Relaxed structures from a DFT study of MeOH adsorbed on bare Mo(110)

They can include metastable forms and reference structures, such as a clean host or a free molecule. Learned potentials proposed many of the starting structures, and made any amorphous part.

A slab (CH4Mo64O), relaxed in r2SCAN+rVV10 with the first 32 atoms held:
70
Lattice="10.8912 0 0 -3.6304 10.2683 0 0 0 24" pbc="T T F"
Mo 0.908 1.284 5
Mo 3.63 1.284 5
Mo 6.353 1.284 5
Mo 9.076 1.284 5
Mo 0 3.851 5
Mo 2.723 3.851 5
Mo 5.446 3.851 5
Mo 8.168 3.851 5
Mo -0.908 6.418 5
Mo 1.815 6.418 5
Mo 4.538 6.418 5
Mo 7.261 6.418 5
Mo -1.815 8.985 5
Mo 0.908 8.985 5
Mo 3.63 8.985 5
Mo 6.353 8.985 5
Mo 0 0 7.223
Mo 2.723 0 7.223
Mo 5.446 0 7.223
Mo 8.168 0 7.223
Mo -0.908 2.567 7.223
Mo 1.815 2.567 7.223
Mo 4.538 2.567 7.223
Mo 7.261 2.567 7.223
Mo -1.815 5.134 7.223
Mo 0.908 5.134 7.223
Mo 3.63 5.134 7.223
Mo 6.353 5.134 7.223
Mo -2.723 7.701 7.223
Mo 0 7.701 7.223
Mo 2.723 7.701 7.223
Mo 5.446 7.701 7.223
Mo 8.169 3.849 9.45
Mo 2.722 3.851 9.45
Mo 0.91 1.287 9.455
Mo 3.631 1.281 9.452
Mo 6.355 1.283 9.45
Mo 9.076 1.283 9.456
Mo -0.002 3.851 9.455
Mo 5.431 3.86 9.458
Mo -0.908 6.419 9.45
Mo 1.829 6.408 9.46
Mo 4.536 6.416 9.453
Mo 7.263 6.418 9.453
Mo -1.815 8.986 9.454
Mo 0.907 8.984 9.45
Mo 3.63 8.985 9.456
Mo 6.352 8.983 9.453
Mo 5.447 0 11.587
Mo 8.169 0.004 11.592
Mo 1.803 2.551 11.578
Mo 4.537 2.556 11.565
Mo 7.26 2.569 11.59
Mo 9.978 2.566 11.591
Mo -1.816 5.134 11.588
Mo 0.901 5.126 11.57
Mo 6.37 5.144 11.564
Mo -2.72 7.703 11.593
Mo 0 7.7 11.585
Mo 2.726 7.715 11.573
Mo 5.461 7.717 11.581
Mo -0.907 10.264 11.589
Mo 7.261 10.266 11.592
Mo 3.624 5.133 11.697
O 3.703 5.217 13.942
H 4.448 5.805 14.136
H 4.548 3.448 14.672
H 2.768 3.56 14.668
C 3.691 4.102 14.858
H 3.706 4.479 15.881

A slab (CH4Mo64O), relaxed in r2SCAN+rVV10 with the first 32 atoms held:
70
Lattice="10.8912 0 0 -3.6304 10.2683 0 0 0 24" pbc="T T F"
Mo 0.908 1.284 5
Mo 3.63 1.284 5
Mo 6.353 1.284 5
Mo 9.076 1.284 5
Mo 0 3.851 5
Mo 2.723 3.851 5
Mo 5.446 3.851 5
Mo 8.168 3.851 5
Mo -0.908 6.418 5
Mo 1.815 6.418 5
Mo 4.538 6.418 5
Mo 7.261 6.418 5
Mo -1.815 8.985 5
Mo 0.908 8.985 5
Mo 3.63 8.985 5
Mo 6.353 8.985 5
Mo 0 0 7.223
Mo 2.723 0 7.223
Mo 5.446 0 7.223
Mo 8.168 0 7.223
Mo -0.908 2.567 7.223
Mo 1.815 2.567 7.223
Mo 4.538 2.567 7.223
Mo 7.261 2.567 7.223
Mo -1.815 5.134 7.223
Mo 0.908 5.134 7.223
Mo 3.63 5.134 7.223
Mo 6.353 5.134 7.223
Mo -2.723 7.701 7.223
Mo 0 7.701 7.223
Mo 2.723 7.701 7.223
Mo 5.446 7.701 7.223
Mo 0.904 1.28 9.45
Mo 8.173 3.847 9.442
Mo -0.005 3.854 9.442
Mo 3.634 1.278 9.458
Mo 6.344 1.287 9.456
Mo 9.075 1.281 9.451
Mo 5.438 3.849 9.46
Mo 2.73 3.852 9.459
Mo -0.907 6.419 9.453
Mo 1.824 6.413 9.455
Mo 4.535 6.426 9.451
Mo 7.262 6.418 9.454
Mo -1.814 8.986 9.457
Mo 0.908 8.985 9.456
Mo 3.628 8.985 9.455
Mo 6.35 8.982 9.456
Mo 1.768 2.535 11.536
Mo 6.388 5.159 11.542
Mo 5.435 0.019 11.591
Mo 8.163 0.001 11.587
Mo 4.58 2.569 11.642
Mo 7.268 2.575 11.585
Mo 9.966 2.571 11.592
Mo -1.796 5.128 11.588
Mo 0.898 5.119 11.592
Mo 3.597 5.131 11.634
Mo -2.721 7.713 11.59
Mo 0.005 7.698 11.587
Mo 2.733 7.681 11.589
Mo 5.444 7.709 11.592
Mo -0.909 10.266 11.599
Mo 7.26 10.256 11.589
O 4.003 3.861 13.592
H 3.09 3.665 13.871
H 5.836 4.37 14.349
C 4.839 4.178 14.745
H 4.444 5.066 15.236
H 4.861 3.318 15.413

A slab (CH4Mo64O), relaxed in r2SCAN+rVV10 with the first 32 atoms held:
70
Lattice="10.8912 0 0 -3.6304 10.2683 0 0 0 24" pbc="T T F"
Mo 0.908 1.284 5
Mo 3.63 1.284 5
Mo 6.353 1.284 5
Mo 9.076 1.284 5
Mo 0 3.851 5
Mo 2.723 3.851 5
Mo 5.446 3.851 5
Mo 8.168 3.851 5
Mo -0.908 6.418 5
Mo 1.815 6.418 5
Mo 4.538 6.418 5
Mo 7.261 6.418 5
Mo -1.815 8.985 5
Mo 0.908 8.985 5
Mo 3.63 8.985 5
Mo 6.353 8.985 5
Mo 0 0 7.223
Mo 2.723 0 7.223
Mo 5.446 0 7.223
Mo 8.168 0 7.223
Mo -0.908 2.567 7.223
Mo 1.815 2.567 7.223
Mo 4.538 2.567 7.223
Mo 7.261 2.567 7.223
Mo -1.815 5.134 7.223
Mo 0.908 5.134 7.223
Mo 3.63 5.134 7.223
Mo 6.353 5.134 7.223
Mo -2.723 7.701 7.223
Mo 0 7.701 7.223
Mo 2.723 7.701 7.223
Mo 5.446 7.701 7.223
Mo 2.722 3.851 9.45
Mo 0.909 8.984 9.45
Mo 0.908 1.286 9.453
Mo 3.617 1.294 9.458
Mo 6.354 1.282 9.45
Mo 9.075 1.284 9.456
Mo 0.013 3.841 9.46
Mo 5.448 3.851 9.452
Mo 8.169 3.851 9.45
Mo -0.909 6.417 9.45
Mo 1.814 6.419 9.455
Mo 4.536 6.414 9.455
Mo 7.26 6.417 9.454
Mo -1.815 8.982 9.453
Mo 3.631 8.984 9.456
Mo 6.354 8.986 9.453
Mo 5.444 0 11.589
Mo 4.548 2.571 11.565
Mo 7.26 2.566 11.587
Mo 9.971 2.559 11.573
Mo -1.814 5.134 11.585
Mo 0.913 5.143 11.57
Mo 6.357 5.135 11.589
Mo 3.641 5.151 11.578
Mo -0.001 7.702 11.588
Mo 2.722 7.707 11.591
Mo 5.448 7.702 11.592
Mo 8.168 7.698 11.592
Mo -0.912 10.249 11.564
Mo 7.251 10.249 11.581
Mo 4.534 10.266 11.593
Mo 1.815 2.573 11.697
O 1.761 2.472 13.942
H 1.437 1.58 14.135
H 3.708 2.22 14.666
H 3.046 3.876 14.667
C 2.82 2.829 14.856
H 2.469 2.696 15.88

A slab (CH4Mo64O), relaxed in r2SCAN+rVV10 with the first 32 atoms held:
70
Lattice="10.8912 0 0 -3.6304 10.2683 0 0 0 24" pbc="T T F"
Mo 0.908 1.284 5
Mo 3.63 1.284 5
Mo 6.353 1.284 5
Mo 9.076 1.284 5
Mo 0 3.851 5
Mo 2.723 3.851 5
Mo 5.446 3.851 5
Mo 8.168 3.851 5
Mo -0.908 6.418 5
Mo 1.815 6.418 5
Mo 4.538 6.418 5
Mo 7.261 6.418 5
Mo -1.815 8.985 5
Mo 0.908 8.985 5
Mo 3.63 8.985 5
Mo 6.353 8.985 5
Mo 0 0 7.223
Mo 2.723 0 7.223
Mo 5.446 0 7.223
Mo 8.168 0 7.223
Mo -0.908 2.567 7.223
Mo 1.815 2.567 7.223
Mo 4.538 2.567 7.223
Mo 7.261 2.567 7.223
Mo -1.815 5.134 7.223
Mo 0.908 5.134 7.223
Mo 3.63 5.134 7.223
Mo 6.353 5.134 7.223
Mo -2.723 7.701 7.223
Mo 0 7.701 7.223
Mo 2.723 7.701 7.223
Mo 5.446 7.701 7.223
Mo 2.725 3.833 9.438
Mo 8.172 3.847 9.444
Mo -0.903 6.421 9.446
Mo -1.808 8.989 9.447
Mo 0.901 8.989 9.437
Mo 6.364 8.986 9.443
Mo 0.906 1.282 9.455
Mo 3.629 1.283 9.454
Mo 6.351 1.282 9.451
Mo 9.075 1.281 9.451
Mo 0.005 3.849 9.452
Mo 5.443 3.845 9.458
Mo 1.823 6.415 9.464
Mo 4.535 6.421 9.473
Mo 7.263 6.423 9.459
Mo 3.635 8.98 9.462
Mo 8.171 0.004 11.581
Mo -0.892 2.552 11.587
Mo 1.832 2.571 11.587
Mo 4.534 2.611 11.589
Mo 7.269 2.561 11.6
Mo -1.778 5.114 11.589
Mo 0.906 5.126 11.578
Mo 3.657 5.122 11.635
Mo 6.461 5.066 11.598
Mo 0.009 7.683 11.588
Mo 8.152 7.681 11.603
Mo 2.648 7.756 11.616
Mo -0.91 10.256 11.574
Mo 1.827 10.256 11.585
Mo 7.241 10.255 11.582
Mo 5.443 7.69 11.663
H 6.748 6.775 12.729
O 3.92 6.818 13.008
C 3.891 6.835 14.445
H 4.732 6.246 14.813
H 2.947 6.401 14.78
H 3.975 7.868 14.785

A slab (CH4Mo64O), relaxed in rev-vdW-DF2 with the first 32 atoms held:
70
Lattice="10.9054 0 0 -3.6351 10.2817 0 0 0 24.0312" pbc="T T F"
Mo 0.909 1.286 5.007
Mo 3.635 1.286 5.007
Mo 6.361 1.286 5.007
Mo 9.088 1.286 5.007
Mo 0 3.856 5.007
Mo 2.727 3.856 5.007
Mo 5.453 3.856 5.007
Mo 8.179 3.856 5.007
Mo -0.909 6.426 5.007
Mo 1.817 6.426 5.007
Mo 4.544 6.426 5.007
Mo 7.27 6.426 5.007
Mo -1.817 8.997 5.007
Mo 0.909 8.997 5.007
Mo 3.635 8.997 5.007
Mo 6.361 8.997 5.007
Mo 0 0 7.232
Mo 2.727 0 7.232
Mo 5.453 0 7.232
Mo 8.179 0 7.232
Mo -0.909 2.57 7.232
Mo 1.817 2.57 7.232
Mo 4.544 2.57 7.232
Mo 7.27 2.57 7.232
Mo -1.817 5.141 7.232
Mo 0.909 5.141 7.232
Mo 3.635 5.141 7.232
Mo 6.361 5.141 7.232
Mo -2.727 7.711 7.232
Mo 0 7.711 7.232
Mo 2.727 7.711 7.232
Mo 5.453 7.711 7.232
Mo 0.911 1.289 9.465
Mo 3.635 1.281 9.463
Mo 6.363 1.285 9.461
Mo 9.088 1.284 9.465
Mo -0.002 3.856 9.466
Mo 2.726 3.856 9.46
Mo 5.438 3.865 9.469
Mo 8.18 3.854 9.461
Mo -0.909 6.428 9.461
Mo 1.831 6.417 9.47
Mo 4.541 6.423 9.465
Mo 7.273 6.428 9.464
Mo -1.818 8.998 9.464
Mo 0.909 8.996 9.461
Mo 3.635 8.998 9.467
Mo 6.36 8.995 9.463
Mo 5.454 0.001 11.6
Mo 8.18 0.004 11.605
Mo 1.806 2.555 11.593
Mo 4.542 2.56 11.577
Mo 7.269 2.572 11.602
Mo 9.991 2.57 11.603
Mo -1.818 5.141 11.601
Mo 0.903 5.132 11.583
Mo 6.379 5.151 11.578
Mo -2.724 7.712 11.605
Mo 0 7.71 11.597
Mo 2.73 7.727 11.586
Mo 5.468 7.726 11.596
Mo -0.908 10.279 11.601
Mo 7.27 10.28 11.604
Mo 3.628 5.14 11.704
O 3.719 5.264 13.959
H 4.499 5.836 14.119
H 4.544 3.479 14.713
H 2.754 3.628 14.727
C 3.697 4.159 14.899
H 3.731 4.555 15.923

A slab (CH4Mo64O), relaxed in vdW-DF2 with the first 32 atoms held:
70
Lattice="11.1831 0 0 -3.7277 10.5435 0 0 0 24.6432" pbc="T T F"
Mo 0.932 1.318 5.134
Mo 3.727 1.318 5.134
Mo 6.523 1.318 5.134
Mo 9.319 1.318 5.134
Mo 0 3.954 5.134
Mo 2.796 3.954 5.134
Mo 5.592 3.954 5.134
Mo 8.387 3.954 5.134
Mo -0.932 6.59 5.134
Mo 1.864 6.59 5.134
Mo 4.66 6.59 5.134
Mo 7.456 6.59 5.134
Mo -1.864 9.226 5.134
Mo 0.932 9.226 5.134
Mo 3.727 9.226 5.134
Mo 6.523 9.226 5.134
Mo 0 0 7.417
Mo 2.796 0 7.417
Mo 5.592 0 7.417
Mo 8.387 0 7.417
Mo -0.932 2.636 7.417
Mo 1.864 2.636 7.417
Mo 4.66 2.636 7.417
Mo 7.456 2.636 7.417
Mo -1.864 5.272 7.417
Mo 0.932 5.272 7.417
Mo 3.727 5.272 7.417
Mo 6.523 5.272 7.417
Mo -2.796 7.907 7.417
Mo 0 7.907 7.417
Mo 2.796 7.907 7.417
Mo 5.592 7.907 7.417
Mo 0.934 1.322 9.71
Mo 3.728 1.314 9.707
Mo 6.526 1.318 9.706
Mo 9.32 1.317 9.71
Mo -0.002 3.954 9.71
Mo 2.796 3.955 9.706
Mo 5.576 3.965 9.714
Mo 8.388 3.952 9.705
Mo -0.932 6.592 9.705
Mo 1.879 6.579 9.716
Mo 4.657 6.586 9.712
Mo 7.459 6.591 9.708
Mo -1.864 9.227 9.709
Mo 0.931 9.225 9.705
Mo 3.727 9.227 9.711
Mo 6.522 9.224 9.708
Mo 5.593 0.002 11.898
Mo 8.39 0.005 11.902
Mo 1.851 2.619 11.891
Mo 4.658 2.625 11.874
Mo 7.454 2.637 11.899
Mo 10.246 2.635 11.9
Mo 0.923 5.262 11.877
Mo 6.543 5.283 11.877
Mo 9.318 5.272 11.899
Mo -2.793 7.91 11.901
Mo -0.001 7.907 11.895
Mo 2.798 7.928 11.88
Mo 5.608 7.924 11.893
Mo -0.931 10.54 11.898
Mo 7.455 10.542 11.903
Mo 3.724 5.268 12.007
O 3.771 5.434 14.36
H 4.545 5.988 14.57
H 4.469 3.645 15.249
H 2.7 3.864 15.151
C 3.647 4.354 15.359
H 3.64 4.795 16.355

A slab (CH4Mo64O), relaxed in RPBE with the first 32 atoms held:
70
Lattice="10.9969 0 0 -3.6656 10.3679 0 0 0 24.2328" pbc="T T F"
Mo 0.917 1.297 5.049
Mo 3.665 1.297 5.049
Mo 6.415 1.297 5.049
Mo 9.164 1.297 5.049
Mo 0 3.888 5.049
Mo 2.749 3.888 5.049
Mo 5.499 3.888 5.049
Mo 8.247 3.888 5.049
Mo -0.917 6.48 5.049
Mo 1.833 6.48 5.049
Mo 4.582 6.48 5.049
Mo 7.331 6.48 5.049
Mo -1.833 9.072 5.049
Mo 0.917 9.072 5.049
Mo 3.665 9.072 5.049
Mo 6.415 9.072 5.049
Mo 0 0 7.293
Mo 2.749 0 7.293
Mo 5.499 0 7.293
Mo 8.247 0 7.293
Mo -0.917 2.592 7.293
Mo 1.833 2.592 7.293
Mo 4.582 2.592 7.293
Mo 7.331 2.592 7.293
Mo -1.833 5.184 7.293
Mo 0.917 5.184 7.293
Mo 3.665 5.184 7.293
Mo 6.415 5.184 7.293
Mo -2.749 7.776 7.293
Mo 0 7.776 7.293
Mo 2.749 7.776 7.293
Mo 5.499 7.776 7.293
Mo 0.918 1.299 9.547
Mo 3.666 1.293 9.545
Mo 6.417 1.296 9.544
Mo 9.164 1.296 9.548
Mo -0.001 3.888 9.549
Mo 2.749 3.888 9.545
Mo 8.248 3.887 9.544
Mo -0.916 6.482 9.543
Mo 7.334 6.481 9.546
Mo -1.833 9.073 9.546
Mo 0.916 9.071 9.543
Mo 3.665 9.073 9.55
Mo 6.414 9.071 9.545
Mo 5.483 3.898 9.553
Mo 1.848 6.47 9.555
Mo 4.58 6.477 9.55
Mo 5.499 0.002 11.693
Mo 8.25 0.004 11.698
Mo 1.822 2.577 11.688
Mo 4.579 2.584 11.673
Mo 7.331 2.594 11.695
Mo 10.076 2.59 11.696
Mo 0.909 5.175 11.676
Mo 6.43 5.195 11.675
Mo 9.162 5.184 11.694
Mo -2.747 7.777 11.698
Mo -0.001 7.776 11.69
Mo 2.752 7.793 11.679
Mo 5.514 7.792 11.688
Mo -0.916 10.365 11.694
Mo 7.33 10.366 11.697
Mo 3.665 5.18 11.808
O 3.722 5.386 14.165
H 4.506 5.957 14.277
H 2.807 3.77 15.044
H 4.598 3.692 15.081
C 3.724 4.35 15.19
H 3.716 4.821 16.183

A slab (CH4Mo64O), relaxed in rev-vdW-DF2 with the first 32 atoms held:
70
Lattice="10.9054 0 0 -3.6351 10.2817 0 0 0 24.0312" pbc="T T F"
Mo 0.909 1.286 5.007
Mo 3.635 1.286 5.007
Mo 6.361 1.286 5.007
Mo 9.088 1.286 5.007
Mo 0 3.856 5.007
Mo 2.727 3.856 5.007
Mo 5.453 3.856 5.007
Mo 8.179 3.856 5.007
Mo -0.909 6.426 5.007
Mo 1.817 6.426 5.007
Mo 4.544 6.426 5.007
Mo 7.27 6.426 5.007
Mo -1.817 8.997 5.007
Mo 0.909 8.997 5.007
Mo 3.635 8.997 5.007
Mo 6.361 8.997 5.007
Mo 0 0 7.232
Mo 2.727 0 7.232
Mo 5.453 0 7.232
Mo 8.179 0 7.232
Mo -0.909 2.57 7.232
Mo 1.817 2.57 7.232
Mo 4.544 2.57 7.232
Mo 7.27 2.57 7.232
Mo -1.817 5.141 7.232
Mo 0.909 5.141 7.232
Mo 3.635 5.141 7.232
Mo 6.361 5.141 7.232
Mo -2.727 7.711 7.232
Mo 0 7.711 7.232
Mo 2.727 7.711 7.232
Mo 5.453 7.711 7.232
Mo 2.729 3.838 9.448
Mo 0.903 9 9.447
Mo 0.908 1.284 9.467
Mo 3.634 1.285 9.465
Mo 6.359 1.284 9.461
Mo 9.087 1.282 9.462
Mo 5.449 3.85 9.467
Mo 0.004 3.854 9.463
Mo 8.182 3.852 9.455
Mo -0.904 6.429 9.456
Mo 1.826 6.422 9.475
Mo 4.54 6.431 9.482
Mo 7.272 6.433 9.468
Mo -1.81 9 9.457
Mo 3.641 8.991 9.473
Mo 6.373 8.998 9.452
Mo 8.185 0.003 11.594
Mo -0.895 2.557 11.601
Mo 1.832 2.574 11.6
Mo 4.54 2.613 11.602
Mo 7.28 2.563 11.613
Mo -1.78 5.119 11.602
Mo 0.909 5.13 11.591
Mo 3.668 5.131 11.646
Mo 6.469 5.074 11.61
Mo 0.005 7.695 11.603
Mo 8.168 7.692 11.614
Mo 2.647 7.768 11.627
Mo -0.909 10.269 11.587
Mo 1.828 10.272 11.599
Mo 7.252 10.268 11.594
Mo 5.444 7.697 11.675
H 6.756 6.787 12.745
O 3.916 6.833 13.032
C 3.886 6.856 14.476
H 2.939 6.411 14.815
H 3.96 7.899 14.815
H 4.739 6.271 14.851

A slab (CH4Mo64O), relaxed in vdW-DF2 with the first 32 atoms held:
70
Lattice="11.1831 0 0 -3.7277 10.5435 0 0 0 24.6432" pbc="T T F"
Mo 0.932 1.318 5.134
Mo 3.727 1.318 5.134
Mo 6.523 1.318 5.134
Mo 9.319 1.318 5.134
Mo 0 3.954 5.134
Mo 2.796 3.954 5.134
Mo 5.592 3.954 5.134
Mo 8.387 3.954 5.134
Mo -0.932 6.59 5.134
Mo 1.864 6.59 5.134
Mo 4.66 6.59 5.134
Mo 7.456 6.59 5.134
Mo -1.864 9.226 5.134
Mo 0.932 9.226 5.134
Mo 3.727 9.226 5.134
Mo 6.523 9.226 5.134
Mo 0 0 7.417
Mo 2.796 0 7.417
Mo 5.592 0 7.417
Mo 8.387 0 7.417
Mo -0.932 2.636 7.417
Mo 1.864 2.636 7.417
Mo 4.66 2.636 7.417
Mo 7.456 2.636 7.417
Mo -1.864 5.272 7.417
Mo 0.932 5.272 7.417
Mo 3.727 5.272 7.417
Mo 6.523 5.272 7.417
Mo -2.796 7.907 7.417
Mo 0 7.907 7.417
Mo 2.796 7.907 7.417
Mo 5.592 7.907 7.417
Mo 0.93 1.317 9.71
Mo 3.727 1.318 9.71
Mo 6.52 1.317 9.707
Mo 9.318 1.315 9.707
Mo 2.801 3.935 9.693
Mo 5.591 3.948 9.713
Mo 0.006 3.952 9.706
Mo 8.391 3.95 9.697
Mo -0.928 6.594 9.701
Mo 1.874 6.587 9.722
Mo 4.656 6.595 9.733
Mo 7.457 6.597 9.715
Mo -1.854 9.229 9.701
Mo 0.925 9.23 9.688
Mo 3.734 9.219 9.718
Mo 6.535 9.226 9.697
Mo 8.401 0.001 11.89
Mo -0.918 2.62 11.898
Mo 1.876 2.636 11.898
Mo 7.461 2.632 11.911
Mo 4.646 2.69 11.904
Mo -1.82 5.246 11.898
Mo 3.768 5.237 11.947
Mo 6.645 5.196 11.913
Mo 0.93 5.255 11.884
Mo 0.003 7.89 11.902
Mo 8.368 7.889 11.916
Mo 2.695 7.98 11.929
Mo -0.929 10.526 11.882
Mo 1.877 10.527 11.896
Mo 7.438 10.532 11.89
Mo 5.593 7.906 11.976
H 6.914 6.979 13.053
O 3.999 7.01 13.356
C 3.974 7.03 14.823
H 4.825 6.453 15.188
H 3.038 6.586 15.161
H 4.046 8.066 15.159

A slab (CH4Mo64O), relaxed in RPBE with the first 32 atoms held:
70
Lattice="10.9969 0 0 -3.6656 10.3679 0 0 0 24.2328" pbc="T T F"
Mo 0.917 1.297 5.049
Mo 3.665 1.297 5.049
Mo 6.415 1.297 5.049
Mo 9.164 1.297 5.049
Mo 0 3.888 5.049
Mo 2.749 3.888 5.049
Mo 5.499 3.888 5.049
Mo 8.247 3.888 5.049
Mo -0.917 6.48 5.049
Mo 1.833 6.48 5.049
Mo 4.582 6.48 5.049
Mo 7.331 6.48 5.049
Mo -1.833 9.072 5.049
Mo 0.917 9.072 5.049
Mo 3.665 9.072 5.049
Mo 6.415 9.072 5.049
Mo 0 0 7.293
Mo 2.749 0 7.293
Mo 5.499 0 7.293
Mo 8.247 0 7.293
Mo -0.917 2.592 7.293
Mo 1.833 2.592 7.293
Mo 4.582 2.592 7.293
Mo 7.331 2.592 7.293
Mo -1.833 5.184 7.293
Mo 0.917 5.184 7.293
Mo 3.665 5.184 7.293
Mo 6.415 5.184 7.293
Mo -2.749 7.776 7.293
Mo 0 7.776 7.293
Mo 2.749 7.776 7.293
Mo 5.499 7.776 7.293
Mo 0.915 1.294 9.55
Mo 3.664 1.296 9.548
Mo 6.412 1.295 9.543
Mo 9.163 1.294 9.545
Mo 0.004 3.886 9.545
Mo 2.751 3.87 9.532
Mo 8.251 3.885 9.537
Mo -0.912 6.484 9.538
Mo -1.824 9.076 9.539
Mo 0.913 9.074 9.532
Mo 6.426 9.073 9.537
Mo 5.494 3.883 9.55
Mo 1.842 6.477 9.558
Mo 4.577 6.485 9.568
Mo 7.332 6.487 9.55
Mo 3.672 9.066 9.557
Mo 8.252 0.007 11.686
Mo -0.904 2.579 11.695
Mo 1.846 2.594 11.694
Mo 4.577 2.638 11.695
Mo 7.339 2.59 11.705
Mo 6.52 5.12 11.704
Mo -1.798 5.163 11.695
Mo 0.912 5.172 11.682
Mo 3.696 5.179 11.743
Mo 0.007 7.758 11.694
Mo 2.676 7.829 11.731
Mo 8.232 7.755 11.708
Mo -0.917 10.355 11.679
Mo 1.846 10.354 11.691
Mo 7.312 10.357 11.688
Mo 5.49 7.758 11.773
H 6.815 6.852 12.836
O 3.932 6.9 13.188
C 3.871 6.942 14.638
H 4.713 6.363 15.042
H 2.919 6.505 14.97
H 3.94 7.987 14.971
